Relaxed structures from a DFT study of interstitial H in La2O3 (P-3m1)

They can include metastable forms, forms that only their symmetry keeps from distorting, and reference structures, such as a clean host or a free molecule. Many lattices were held, and may come from another functional. Learned potentials proposed many of the starting structures, and made any amorphous part.

A supercell with the defect (1 H, 48 La and 72 O atoms, net moment 1 μB), relaxed in HSE06:
121
Lattice="0 13.6321 0 11.8057 -6.816 0 0 -6.816 -12.254" pbc="T T T"
O 1.973 -3.411 -12.25
O 9.832 -10.227 -12.25
O 7.871 -6.816 -12.249
O 9.845 -3.413 -12.249
O 3.934 -0.001 -12.249
O 1.96 3.404 -12.249
La 5.906 -7.952 -10.736
La 9.837 -7.952 -10.736
La 0 -4.541 -10.738
La 3.933 -4.545 -10.74
La 7.871 -4.546 -10.737
La 1.97 -1.135 -10.736
La 5.9 -1.135 -10.736
La 9.837 -1.138 -10.737
La 0 2.276 -10.74
La 3.935 2.27 -10.737
La 7.874 2.272 -10.741
La 1.969 5.678 -10.737
O 7.871 -9.088 -10.082
O 1.965 -5.681 -10.085
O 5.904 -5.68 -10.084
O 9.837 -5.68 -10.082
O 0 -2.273 -10.085
O 3.935 -2.271 -10.082
O 7.87 -2.272 -10.086
O 1.969 1.136 -10.082
O 5.902 1.137 -10.084
O 9.841 1.135 -10.085
O 0 4.545 -10.083
O 3.936 4.544 -10.086
O 5.902 -7.952 -8.299
O 9.84 -7.951 -8.297
O 0 -4.542 -8.297
O 3.935 -4.545 -8.3
O 7.87 -4.543 -8.296
O 1.966 -1.135 -8.297
O 5.903 -1.136 -8.299
O 9.837 -1.136 -8.299
O 0 2.271 -8.298
O 3.935 2.273 -8.296
O 7.872 2.271 -8.3
O 1.969 5.68 -8.3
La 5.901 -5.681 -7.646
La 9.838 -5.678 -7.645
La 0 -2.274 -7.643
La 3.933 -2.272 -7.642
La 7.871 -2.27 -7.646
La 1.969 1.138 -7.645
La 5.906 1.136 -7.646
La 9.837 1.135 -7.646
La 0 4.541 -7.642
La 3.935 4.546 -7.646
La 7.873 4.544 -7.642
La 1.969 7.952 -7.646
O 7.87 -6.823 -6.128
O 11.803 -6.813 -6.116
O 1.974 -3.406 -6.132
O 5.902 -3.41 -6.125
O 9.845 -3.404 -6.131
O 3.935 -0.006 -6.127
O 7.871 0 -6.132
O 1.961 3.412 -6.132
O 5.903 3.405 -6.125
O 9.832 3.411 -6.132
O 0 6.818 -6.123
O 3.934 6.817 -6.132
La 9.842 -7.949 -4.608
La 3.934 -4.543 -4.61
La 7.859 -4.538 -4.614
La 1.966 -1.133 -4.608
La 5.901 -1.134 -4.612
La 9.838 -1.139 -4.611
La 0 2.267 -4.606
La 3.947 2.278 -4.614
La 7.873 2.273 -4.61
La 1.968 5.678 -4.611
La 5.906 5.682 -4.612
La 0 9.075 -4.614
O 9.815 -5.667 -3.962
O 3.938 -2.273 -3.959
O 7.869 -2.27 -3.959
O 1.991 1.148 -3.962
O 5.905 1.136 -3.956
O 9.837 1.135 -3.957
O 0 4.546 -3.958
O 3.937 4.546 -3.959
O 7.868 4.543 -3.958
O 1.969 7.951 -3.956
O 5.901 7.952 -3.956
O 0.001 11.334 -3.964
H 0 -0.001 -3.066
O 7.869 -4.543 -2.17
O 1.991 -1.15 -2.167
O 5.905 -1.135 -2.172
O 9.837 -1.135 -2.171
O 0.001 2.299 -2.164
O 3.937 2.273 -2.17
O 7.87 2.27 -2.169
O 1.969 5.682 -2.171
O 5.901 5.681 -2.171
O 9.815 5.665 -2.166
O 0 9.086 -2.169
O 3.936 9.087 -2.169
La 9.843 -5.683 -1.521
La 3.947 -2.277 -1.514
La 7.873 -2.274 -1.518
La 1.964 1.134 -1.52
La 5.9 1.135 -1.517
La 9.838 1.139 -1.517
La 3.934 4.543 -1.518
La 7.859 4.538 -1.514
La 0 4.558 -1.514
La 1.968 7.954 -1.517
La 5.906 7.951 -1.517
La 0 11.365 -1.522
O 5.904 -3.406 -0.003
O 0 -0.003 -0.013
O 3.935 0.007 0
O 5.902 3.41 -0.003
O 0 6.814 -0.005
O 7.871 6.823 0
